Relaxed structures: amorphous Ge23Sb6Se47S24

A learned potential made each cell by melting and quenching, and DFT then relaxed it at 0 K.

A cell of the glass, with its volume free (23 Ge, 24 S, 6 Sb and 47 Se atoms), relaxed in r2SCAN+rVV10:
100
Lattice="14.3526 0 0 0 14.3526 0 0 0 14.3526" pbc="T T T"
Ge 12.314 4.454 0.103
S 11.737 8.338 0.237
Se 2.941 11.879 0.259
S 13.328 2.375 0.594
Ge 1.161 2.148 0.779
Se 5.277 8.77 0.773
Se 12.88 11.285 0.845
Se 7.585 5.993 0.913
Se 2.175 4.254 1.169
Ge 10.841 12.496 1.166
S 14.148 12.986 1.517
Ge 7.532 12.36 1.566
S 8.142 0.173 1.747
S 9.301 11.052 1.909
Ge 10.871 7.557 2.099
Se 2.073 0.673 2.442
Se 8.529 7.436 2.495
Se 12.189 5.607 2.756
Se 11.224 14.231 2.775
Se 5.48 2.044 2.985
Se 1.07 7.568 3.014
Se 5.739 11.981 3.018
Se 13.278 13.323 3.497
Se 2.502 11.156 3.747
Se 11.629 8.998 3.847
Se 4.081 3.647 4.008
Ge 13.297 7.321 4.059
Ge 2.157 2.238 4.178
Se 4.637 7.83 4.155
Se 0.217 3.59 4.337
Ge 2.475 8.863 4.419
Se 6.942 1.472 4.674
Ge 6.653 12.23 5.205
Se 8.904 12.244 5.598
S 2.257 0.934 5.989
Se 9.764 6.778 5.954
S 5.884 14.337 5.97
Se 6.498 4.957 6.099
Ge 4.853 6.686 6.216
Se 13.767 6.873 6.323
Sb 3.054 11.462 6.263
S 5.448 10.726 6.367
Ge 13.895 3.03 6.528
S 1.995 9.245 6.573
Se 13.772 0.507 6.74
S 11.768 3.639 6.667
S 2.909 5.668 6.706
Ge 11.732 5.904 7.013
Se 11.498 14.313 7.236
S 8.565 2.391 7.268
Se 8.071 6.126 7.487
Sb 8.839 9.925 7.686
Sb 3.035 2.507 7.785
Se 11.445 9.732 7.759
Sb 7.773 0.126 7.985
S 0.833 3.624 8.238
Se 5.026 7.976 8.252
Ge 3.257 6.491 8.793
Se 5.409 12.798 9.032
Ge 0.241 0.277 9.133
S 11.75 6.077 9.218
Se 14.082 12.288 9.175
Se 2.54 0.466 9.373
Sb 9.631 3.018 9.383
S 8.901 11.71 9.438
S 8.776 8.126 9.541
Ge 10.969 8.194 9.507
Se 5.795 0.767 9.583
Se 1.107 7.006 9.708
Ge 11.484 14.323 9.657
Se 0.845 9.323 9.86
Se 4.16 4.613 9.955
S 9.481 0.639 10.339
Se 7.297 3.658 10.299
Se 6.9 11.465 10.324
Se 13.103 1.545 10.411
Se 12.216 12.279 10.605
S 11.812 8.892 11.431
S 6.24 7.065 11.716
S 4.442 10.333 11.776
Se 1.571 2.994 11.882
Sb 2.43 11.742 12.046
Ge 4.669 5.559 12.116
Se 0.707 9.81 12.176
S 10.158 5.688 12.384
Ge 7.283 2.88 12.525
S 6.872 0.68 12.708
Ge 10.417 7.743 12.813
Se 13.75 5.81 13.043
S 2.92 6.61 12.953
Se 8.584 9.263 13.1
Se 2.325 1.263 13.261
Ge 1.509 4.904 13.36
Se 10.335 13.379 13.352
Se 5.401 3.872 13.616
Ge 6.93 7.737 13.744
Se 9.322 2.907 13.775
S 6.73 12.062 13.841
Ge 4.911 10.748 13.925
Ge 8.703 0.618 13.981

A cell of the glass, with its volume free (23 Ge, 24 S, 6 Sb and 47 Se atoms), relaxed in r2SCAN+rVV10:
100
Lattice="14.7037 0 0 0 14.7037 0 0 0 14.7037" pbc="T T T"
S 1.586 2.417 0.429
S 5.121 2.301 0.458
S 13.692 14.166 0.521
Ge 12.433 12.313 0.636
Ge 3.401 3.622 0.841
Se 9.18 4.952 0.781
Ge 1.873 6.697 0.785
Ge 2.671 9.598 1.009
Sb 11.672 0.708 1.284
S 6.984 7.707 1.331
S 14.669 5.745 1.43
Se 13.162 10.294 1.577
S 1.871 11.604 1.66
Sb 10.485 9.626 1.813
Se 8.292 1.005 1.922
Sb 0.011 3.36 2.022
Se 10.667 13.142 2.005
Se 7.463 5.708 2.212
Se 11.131 7.222 2.598
Se 2.992 7.857 2.556
Se 7.806 9.242 2.578
Sb 6.196 2.46 2.683
Se 3.427 4.466 3.104
Se 7.315 12.377 3.417
S 4.814 0.571 3.487
Se 1.668 3.24 4.038
S 12.786 4.779 4.384
S 4.843 9.735 4.47
Ge 6.357 14.194 4.628
Se 10.123 7.178 4.701
S 11.072 10.791 4.682
Se 13.871 8.094 4.798
S 7.985 0.97 5.197
Ge 6.388 11.181 5.239
Se 13.202 2.864 5.278
Se 6.499 6.583 5.575
Ge 11.668 8.763 5.552
S 13.882 6.104 5.671
S 2.758 7.09 5.987
Ge 4.712 8.068 5.966
Se 4.968 2.945 6.337
Se 5.359 12.983 6.391
S 7.806 9.949 6.476
Ge 9.808 10.922 6.558
Se 1.995 10.849 6.913
Ge 7.054 1.952 6.973
Se 11.571 2.657 7.026
Se 9.764 13.228 7.04
Ge 6.058 4.868 7.167
S 14.371 13.714 7.23
Sb 14.15 11.233 7.335
Se 8.221 3.949 7.539
Se 2.08 1.48 7.703
Se 11.106 9.318 7.805
S 4.949 9.163 7.962
Sb 2.123 8.565 8.097
S 14.33 8.21 8.251
Se 0.948 4.849 8.489
Ge 8.197 13.402 8.847
Se 6.717 0.598 8.876
Se 12.814 2.083 8.89
Se 8.23 7.333 8.896
Ge 1.03 14.385 8.853
S 12.065 5.839 8.976
Se 4.81 5.541 9.064
S 6.886 11.624 9.241
Ge 5.921 7.604 9.309
Se 2.199 3.098 9.384
Ge 13.577 4.268 9.503
Se 2.724 12.905 9.628
Se 13.764 11.409 9.899
Ge 14.472 9.183 10.265
Se 9.644 13.514 10.748
Se 2.075 9.021 10.766
S 0.184 0.209 10.885
Se 9.57 9.934 10.912
Se 5.925 12.578 10.975
Ge 12.26 6.322 11.163
Ge 8.843 7.712 11.188
Se 5.551 8.636 11.404
Ge 1.701 13.458 11.673
Se 13.665 4.536 11.862
Se 13.016 8.403 11.963
Se 10.13 5.943 12.085
Ge 7.854 13.212 12.275
S 7.031 7.41 12.482
Se 0.806 11.595 12.847
Se 6.88 0.532 12.977
Se 11.895 11.996 13.025
Ge 10.025 10.566 13.151
Se 3.19 14.205 13.401
S 10.611 0.896 13.75
Se 8.111 3.781 13.773
Se 3.428 5.523 14.141
Se 8.187 11.744 14.095
Ge 8.552 1.506 14.342
S 10.234 8.666 14.275
Ge 2.645 12.087 14.298
S 1.232 8.507 14.351
Se 4.418 10.496 14.353

A cell of the glass, with its volume free (23 Ge, 24 S, 6 Sb and 47 Se atoms), relaxed in r2SCAN+rVV10:
100
Lattice="14.6143 0 0 0 14.6143 0 0 0 14.6143" pbc="T T T"
Ge 6.492 9.334 0.04
Se 7.565 3.608 0.162
S 14.377 7.696 0.176
Ge 14.495 12.877 0.158
S 5.306 7.517 0.7
Se 8.749 9.344 0.651
Se 2.229 5.33 0.842
S 13.514 4.272 0.863
S 1.881 12.256 0.896
S 6.549 0.054 0.961
Sb 9.141 6.772 0.97
Ge 3.736 9.104 0.984
Sb 8.949 0.694 1.227
Se 5.252 10.927 1.294
Se 11.589 3.647 1.731
Se 12.681 12.799 1.692
Se 12.057 1.304 1.756
Ge 0.974 7.009 1.935
S 11.348 7.362 1.872
S 3.259 0.551 2.34
Ge 2.124 13.338 2.844
Se 2.284 8.765 2.851
S 8.667 2.334 3.068
Se 9.305 13.456 3.086
S 8.362 6.484 3.302
S 14.578 5.796 3.511
Se 4.967 3.332 3.663
Ge 10.279 7.458 3.846
Se 0.26 1.411 3.919
S 3.245 11.707 3.859
S 0.231 13.819 3.967
Se 13.676 9.282 4.19
Ge 9.44 0.762 4.45
Ge 3.767 1.387 4.36
Se 9.781 9.653 4.602
Ge 13.56 7.07 5.064
Se 5.428 7.395 5.106
Se 11.504 1.601 5.343
Se 6.458 3.623 5.466
Se 11.412 6.219 5.505
Ge 11.906 10.144 5.526
Se 11.801 12.547 5.475
Se 1.78 1.899 5.616
Se 5.266 14.577 5.552
Sb 2.318 6.802 5.817
Ge 4.096 12.511 5.762
Se 5.875 11.021 6.331
Se 8.316 0.506 6.522
Ge 5.423 5.469 6.548
Ge 4.823 8.911 6.854
S 2.618 8.988 6.972
Se 0.034 6.552 7.075
Se 2.182 12.621 7.128
Ge 10.022 2.005 7.158
Se 9.164 4.232 7.265
S 3.363 5.104 7.287
Se 12.89 13.097 7.488
Se 12.251 9.414 7.744
S 9.335 11.961 7.997
Se 6.776 6.249 8.342
Ge 11.463 11.513 8.525
S 5.341 7.862 8.817
S 10.834 1.786 9.206
Ge 3.231 12.766 9.221
S 4.885 14.28 9.235
Se 8.682 8.828 9.3
Se 1.958 1.857 9.352
S 0.421 0.213 9.562
S 12.117 5.177 9.551
Sb 9.957 4.038 9.75
Se 4.147 10.671 9.837
Ge 8.962 11.06 10.02
Se 1.446 13.296 10.73
Sb 11.843 7.207 10.894
Se 11.191 11.227 10.878
Se 9.24 7.475 11.116
S 7.623 12.414 11.175
Ge 4.672 0.265 11.373
Se 2.874 1.945 11.481
Ge 5.647 11.393 11.545
Se 5.9 4.794 11.662
Se 6.81 1.203 11.858
S 0.176 5.001 12.173
Se 2.709 7.685 12.314
Se 6.139 9.212 12.304
Se 11.828 2.658 12.508
Se 8.153 4.357 12.675
Se 4.398 12.968 12.841
S 10.978 14.06 13.14
S 11.467 6.246 13.156
Se 13.775 11.28 13.198
Ge 12.933 4.565 13.357
Se 4.608 4.746 13.512
Ge 1.161 6.417 13.601
Se 2.522 9.62 13.578
Se 0.109 0.408 13.786
Ge 12.421 0.912 14.002
Ge 6.243 1.674 14.115
Se 4.012 2.466 14.227
Sb 11.445 11.87 14.187

A cell of the glass, with its volume free (23 Ge, 24 S, 6 Sb and 47 Se atoms), relaxed in r2SCAN+rVV10:
100
Lattice="14.4198 0 0 0 14.4198 0 0 0 14.4198" pbc="T T T"
S 9.005 0.112 0.156
S 6.675 11.87 0.627
Se 1.321 1.466 0.712
Se 7.638 5.161 0.663
S 12.641 14.179 0.747
Se 9.591 8.594 0.917
Se 5.389 1.15 0.96
Ge 10.891 10.537 1.171
S 3.897 6.031 1.377
Sb 11.676 7.276 1.676
Ge 8.318 13.029 1.672
Se 12.382 3.727 1.823
Se 5.9 8.818 1.791
Ge 6.069 6.457 1.886
S 1.915 9.332 1.872
S 4.111 14.101 1.957
Se 12.823 9.635 2.19
Ge 3.69 8.057 2.282
Se 5.28 2.876 2.583
S 10.14 12.065 2.593
Ge 7.387 3.951 2.735
Se 0.604 5.718 3.21
S 9.14 2.843 3.535
S 10.195 6.468 3.502
Ge 10.825 4.343 3.572
Se 7.575 14.065 3.649
Ge 13.843 3.713 3.726
S 0.976 2.142 3.773
Se 0.889 12.783 3.849
Ge 5.262 13.566 3.827
S 4.625 11.463 4.034
Se 6.608 5.723 4.09
Se 8.051 9.846 4.265
Se 3.467 7.866 4.632
Se 12.308 0.333 4.891
Ge 0.294 0.349 4.957
Ge 2.156 5.913 4.968
Sb 13.256 11.61 5.061
S 4.725 0.714 5.313
Se 12.244 3.927 5.453
Se 3.36 3.957 5.648
Se 9.788 10.728 5.671
Se 6.676 8.967 5.889
Se 0.383 9.621 5.888
Sb 4.705 10.742 6.425
Se 11.824 7.647 6.707
S 1.316 6.362 7
Se 1.33 0.585 7.095
Se 9.877 8.927 7.145
S 2.635 12.756 7.146
Ge 4.467 13.922 7.176
Ge 12.14 14.291 7.209
S 6.179 12.501 7.328
Se 0.019 2.728 7.366
S 13.384 12.442 7.414
Se 7.525 2.535 7.585
Ge 3.049 5.118 7.69
Se 13.528 8.916 7.716
Se 9.882 13.783 7.668
Se 5.097 6.285 7.987
Se 12.7 1.735 8.598
S 4.15 1.089 8.764
Sb 9.382 1.496 9.112
Sb 11.113 10.899 9.299
Ge 6.144 1.808 9.356
Se 11.759 5.589 9.361
Se 2.288 8.447 9.356
S 5.627 9.588 9.628
Se 2.319 4.067 9.664
S 8.508 7.378 9.702
Ge 4.498 7.675 9.804
Se 8.585 11.383 9.79
Se 7.539 0.277 10.482
Ge 7.703 9.318 10.482
S 1.478 11.732 10.5
Ge 10.544 7.225 10.677
Se 12.527 12.808 10.754
S 6.022 3.333 11.008
S 11.6 9.133 11.035
Se 12.454 4.261 11.197
Ge 4.11 4.436 11.16
Ge 2.103 9.727 11.317
Se 0.545 0.633 11.642
Se 11.14 0.026 11.678
Se 4.675 6.637 11.911
Se 10.382 4.026 12.234
Ge 1.731 12.995 12.309
Se 3.851 14.108 12.506
S 0.641 8.846 12.771
Se 7.622 9.3 12.831
Se 10.208 6.298 12.881
Se 3.882 10.126 12.87
Ge 2.428 1.507 13.034
Se 7.352 11.706 12.965
Se 2.96 3.778 13.145
S 11.033 11.388 13.547
Sb 13.492 1.579 13.825
Ge 10.896 13.573 13.89
Ge 1.895 10.047 14.183
Se 0.966 12.221 14.411

A cell of the glass, with its volume free (23 Ge, 24 S, 6 Sb and 47 Se atoms), relaxed in r2SCAN+rVV10:
100
Lattice="14.529 0 0 0 14.529 0 0 0 14.529" pbc="T T T"
S 2.675 9.093 0.037
Ge 2.923 1.53 0.304
S 9.251 4.765 0.285
Ge 10.163 6.781 0.476
Se 14.113 10.844 0.484
Se 4.537 3.205 0.61
Se 14.044 0.002 0.667
S 11.439 2.15 0.812
Se 6.251 13.267 1.15
Sb 4.68 8.206 1.2
Ge 9.682 12.102 1.231
Se 10.774 10.045 1.291
S 0.101 3.96 1.398
S 2.805 12.41 1.441
Ge 13.437 2.041 1.781
Ge 10.357 3.76 1.922
Sb 1.673 10.298 1.968
Se 7.535 11.481 1.975
Ge 1.173 13.743 2.17
Se 3.378 6.253 2.395
Se 11.171 13.411 2.548
Se 2.429 1.188 2.599
Sb 12.71 11.374 2.557
Se 10.464 7.135 2.816
S 11.554 5.214 3.139
S 6.887 5.594 3.132
Se 8.967 2.322 3.179
S 4.414 9.526 3.376
Se 0.156 12.681 3.995
Se 13.279 2.573 4.147
S 5.527 2.455 4.334
Ge 7.398 3.728 4.258
Ge 3.57 7.647 4.264
Se 12.661 9.499 4.37
Se 1.58 4.616 4.698
Se 7.871 14.161 4.805
Se 8.104 8.713 4.911
S 1.546 8.297 5.006
Se 11.674 1.231 5.183
Ge 6.94 6.609 5.151
Se 6.632 10.377 5.701
S 10.597 12.092 5.65
Ge 6.067 0.828 5.789
Ge 0.714 6.441 5.926
Se 4.787 6.86 6.142
Se 1.508 2.813 6.219
S 13.03 6.681 6.233
Se 13.791 10.393 6.222
Se 4.331 13.789 6.209
Se 8.049 4.812 6.284
S 13.028 0.061 6.551
Ge 8.865 13.063 6.658
Ge 11.77 11.073 7.272
Se 12.799 4.857 7.456
Se 7.456 11.412 7.661
Se 6.19 1.816 7.951
S 1.539 6.409 8.025
S 10.769 9.303 8.099
Se 9.452 0.162 8.291
Sb 2.791 3.535 8.338
Ge 4.381 0.299 8.357
Ge 11.792 14.354 8.405
Sb 2.658 9.475 8.628
S 2.391 1.131 8.81
Se 1.214 11.64 8.806
S 12.31 12.284 9.087
Ge 14.353 5.488 9.176
Se 5.09 10.104 9.392
Sb 9.764 10.581 9.956
Se 0.807 3.58 10.059
Se 12.467 1.246 10.193
S 8.177 8.708 10.295
Se 4.939 13.562 10.264
Se 13.658 7.219 10.635
Se 2.208 8.578 11.044
Se 4.535 3.1 11.191
Se 0.768 11.622 11.16
Se 5.67 6.992 11.304
Se 10.183 5.792 11.352
Ge 4.487 9.098 11.416
S 11.156 9.62 11.781
Se 0.513 13.827 11.761
S 12.858 14.309 11.776
Ge 4.987 0.825 11.892
Ge 9.586 8.053 11.871
Ge 12.377 5.966 12.204
Se 7.087 11.327 12.347
S 13.121 3.874 12.5
Se 7.23 0.976 12.623
S 1.488 2.053 13.178
Ge 3.916 4.339 13.172
S 1.995 5.53 13.252
Se 5.029 10.512 13.296
Se 5.567 6.052 13.43
Ge 7.38 13.345 13.59
Se 3.713 14.204 13.556
Ge 0.482 3.945 13.744
S 9.591 13.325 13.897
Se 8.53 8.182 14.016
Se 12.398 7.17 14.227

A cell of the glass, with its volume free (23 Ge, 24 S, 6 Sb and 47 Se atoms), relaxed in r2SCAN+rVV10:
100
Lattice="14.4976 0 0 0 14.4976 0 0 0 14.4976" pbc="T T T"
S 12.186 12.642 0.144
Ge 10.907 10.813 0.311
Ge 12.391 2.198 0.408
Ge 7.119 5.831 0.398
Se 14.414 0.972 0.649
Ge 10.483 7.284 0.567
Ge 4.125 8.588 0.591
Se 4.847 6.34 1.03
Se 6.843 1.114 1.2
Se 12.444 4.406 1.258
S 4.681 0.813 1.385
Se 10.656 1.069 1.65
S 6.205 11.974 1.738
Se 1.818 5.45 1.913
Se 8.3 4.795 2.223
Sb 0.152 7.445 2.171
Se 9.895 10.809 2.459
Ge 6.93 2.92 2.743
S 10.86 6.842 2.706
Se 3.766 9.558 2.744
Sb 4.271 13.2 2.679
Se 1.421 9.709 2.809
Ge 14.26 0.751 3.011
S 4.897 3.676 3.219
Se 1.992 1.26 3.594
S 11.122 2.051 3.632
S 13.075 2.637 3.624
Ge 10.748 8.886 3.604
Se 13.205 13.327 3.83
Sb 5.688 5.871 4.062
Se 12.964 9.357 4.422
S 7.952 1.99 4.502
Se 13.829 7.181 4.68
Se 3.136 6.193 4.765
Se 5.588 13.856 4.814
Se 8.978 8.672 5.178
Se 6.979 11.968 5.188
Se 10.103 4.751 5.532
S 2.29 10.035 5.817
Ge 1.816 1.546 5.976
Sb 12.881 0.219 6.099
Ge 8.087 3.584 6.065
Ge 3.309 8.047 6.224
S 5.474 8.567 6.303
Se 0.811 3.626 6.447
S 6.383 4.939 6.366
Ge 9.768 6.859 6.531
S 3.911 1.784 6.621
Se 0.797 14.146 6.946
Sb 3.238 4.053 7.49
Se 6.964 11.764 7.499
S 11.896 12.963 7.544
S 8.415 2.091 7.725
Se 11.76 7.472 7.652
Se 2.947 10.938 7.737
Ge 5.213 10.178 7.818
Se 2.424 7.111 8.224
S 8.339 6.966 8.26
Se 11.871 1.924 8.764
Ge 10.048 8.093 9.177
Se 4.76 0.057 9.404
Se 9.634 10.428 9.389
Ge 12.323 14.144 9.406
Ge 7.875 2.973 9.7
Se 5.7 3.947 9.683
Se 13.811 2.763 9.826
Se 2.307 3.305 9.869
S 5.382 9.334 9.888
Se 0.122 13.793 10.043
Ge 3.45 8.22 10.099
Ge 4.273 2.179 10.397
Se 9.449 4.428 10.679
Se 1.557 9.428 10.893
S 10.962 13.6 11.108
S 7.876 1.364 11.231
Se 0.398 7.428 11.355
Se 10.755 7.623 11.378
Ge 10.701 9.996 11.451
Se 12.992 10.605 11.509
Se 12.955 3.858 11.689
Se 4.095 6.585 11.713
Ge 4.637 14.004 11.698
S 3.034 12.448 11.897
S 14.358 14.011 12.247
Ge 12.575 12.722 12.426
S 4.164 1.534 12.535
S 11.877 2.175 12.722
Se 6.541 13.022 12.715
Sb 8.778 3.074 12.821
Ge 2.058 6.752 12.931
Se 9.273 10.959 13.098
Se 6.52 4.396 13.162
S 5.485 9.546 13.596
Se 11.217 5.344 13.915
Se 2.972 12.304 14.103
Se 1.245 4.887 14.188
Ge 5.295 11.686 14.228
S 2.026 8.506 14.307
Se 12.14 8.848 14.395
Se 8.277 7.881 14.467
